Relaxed crystal structures

WRe2Rh3 (Pmma), relaxed in r2SCAN:
{"group": "Pmma", "cell": {"a": 4.369, "b": 8.132, "c": 4.801}, "sites": [["Rh", "2e", 0.25, 0, 0.3366], ["Rh", "4k", 0.25, 0.3303, 0.3315], ["W", "2f", 0.25, 0.5, 0.8279], ["Re", "4k", 0.25, 0.1657, 0.8379]]}

W2ReRh3 (Pmma), relaxed in r2SCAN:
{"group": "Pmma", "cell": {"a": 4.394, "b": 8.187, "c": 4.808}, "sites": [["Rh", "2e", 0.25, 0, 0.3247], ["Rh", "4k", 0.25, 0.3364, 0.3317], ["Re", "2f", 0.25, 0.5, 0.838], ["W", "4k", 0.25, 0.1687, 0.8276]]}

W2OsRh3 (Pmn21), relaxed in r2SCAN:
{"group": "Pmn2_1", "cell": {"a": 4.374, "b": 4.753, "c": 8.291}, "sites": [["W", "2a", 0, 0.9201, 0.1667], ["Os", "2a", 0, 0.9188, 0.5058], ["Rh", "2a", 0, 0.9099, 0.8382], ["W", "2a", 0, 0.4225, 0.3515], ["Rh", "2a", 0, 0.4184, 0.0162], ["Rh", "2a", 0, 0.4182, 0.6782]]}

W2ReRh3 (P2/c), relaxed in r2SCAN:
{"group": "P2/c", "cell": {"a": 5.182, "b": 4.804, "c": 7.002, "beta": 97.09}, "sites": [["Re", "2e", 0, 0.8296, 0.25], ["W", "4g", 0.3236, 0.8322, 0.5838], ["Rh", "2f", 0.5, 0.6743, 0.25], ["Rh", "4g", 0.169, 0.3307, 0.4157]]}

W2OsRh3 (P2/c), relaxed in r2SCAN:
{"group": "P2/c", "cell": {"a": 5.164, "b": 4.802, "c": 6.985, "beta": 97.06}, "sites": [["Os", "2e", 0, 0.8294, 0.25], ["W", "4g", 0.3236, 0.8363, 0.5833], ["Rh", "2f", 0.5, 0.6716, 0.25], ["Rh", "4g", 0.1706, 0.3344, 0.4157]]}

TiRh3Al2 (P-3m1), relaxed in r2SCAN:
{"group": "P-3m1", "cell": {"a": 4.263, "c": 5.242}, "sites": [["Ti", "1a", 0, 0, 0], ["Al", "2d", "1/3", "2/3", 0.3362], ["Rh", "1b", 0, 0, 0.5], ["Rh", "2d", "1/3", "2/3", 0.8329]]}

RhAl (Pm-3m), no spin, relaxed in r2SCAN:
{"group": "Pm-3m", "cell": {"a": 8.894}, "sites": [["Al", "6e", 0.3274, 0, 0], ["Al", "12i", 0, 0.3319, 0.3319], ["Al", "8g", 0.3356, 0.3356, 0.3356], ["Rh", "8g", 0.1674, 0.1674, 0.1674], ["Rh", "12j", 0.5, 0.1668, 0.1668], ["Rh", "6f", 0.1664, 0.5, 0.5]]}

WRe2Rh3 (P2/c), relaxed in r2SCAN:
{"group": "P2/c", "cell": {"a": 5.142, "b": 4.801, "c": 6.96, "beta": 97.08}, "sites": [["W", "2e", 0, 0.8372, 0.25], ["Re", "4g", 0.3378, 0.8343, 0.5834], ["Rh", "2f", 0.5, 0.6653, 0.25], ["Rh", "4g", 0.1658, 0.3331, 0.4172]]}

TaRe2Rh3 (P2/c), relaxed in r2SCAN:
{"group": "P2/c", "cell": {"a": 5.211, "b": 4.804, "c": 7.02, "beta": 96.95}, "sites": [["Ta", "2e", 0, 0.8317, 0.25], ["Re", "4g", 0.3503, 0.8306, 0.584], ["Rh", "2f", 0.5, 0.6678, 0.25], ["Rh", "4g", 0.1653, 0.3269, 0.418]]}

W2ReRh3 (P21/m), relaxed in r2SCAN:
{"group": "P2_1/m", "cell": {"a": 4.81, "b": 4.393, "c": 8.186, "beta": 89.92}, "sites": [["Re", "2e", 0.8292, 0.25, 0.1675], ["W", "2e", 0.827, 0.25, 0.4955], ["W", "2e", 0.8386, 0.25, 0.8366], ["Rh", "2e", 0.3322, 0.25, -0.0006], ["Rh", "2e", 0.3274, 0.25, 0.3319], ["Rh", "2e", 0.3293, 0.25, 0.668]]}

W2ReRh3 (P2/m), relaxed in r2SCAN:
{"group": "P2/m", "cell": {"a": 4.801, "b": 2.719, "c": 6.798, "beta": 102.88}, "sites": [["Re", "1a", 0, 0, 0], ["W", "2m", 0.7799, 0, 0.3357], ["Rh", "1e", 0.5, 0.5, 0], ["Rh", "2n", 0.2763, 0.5, 0.3323]]}
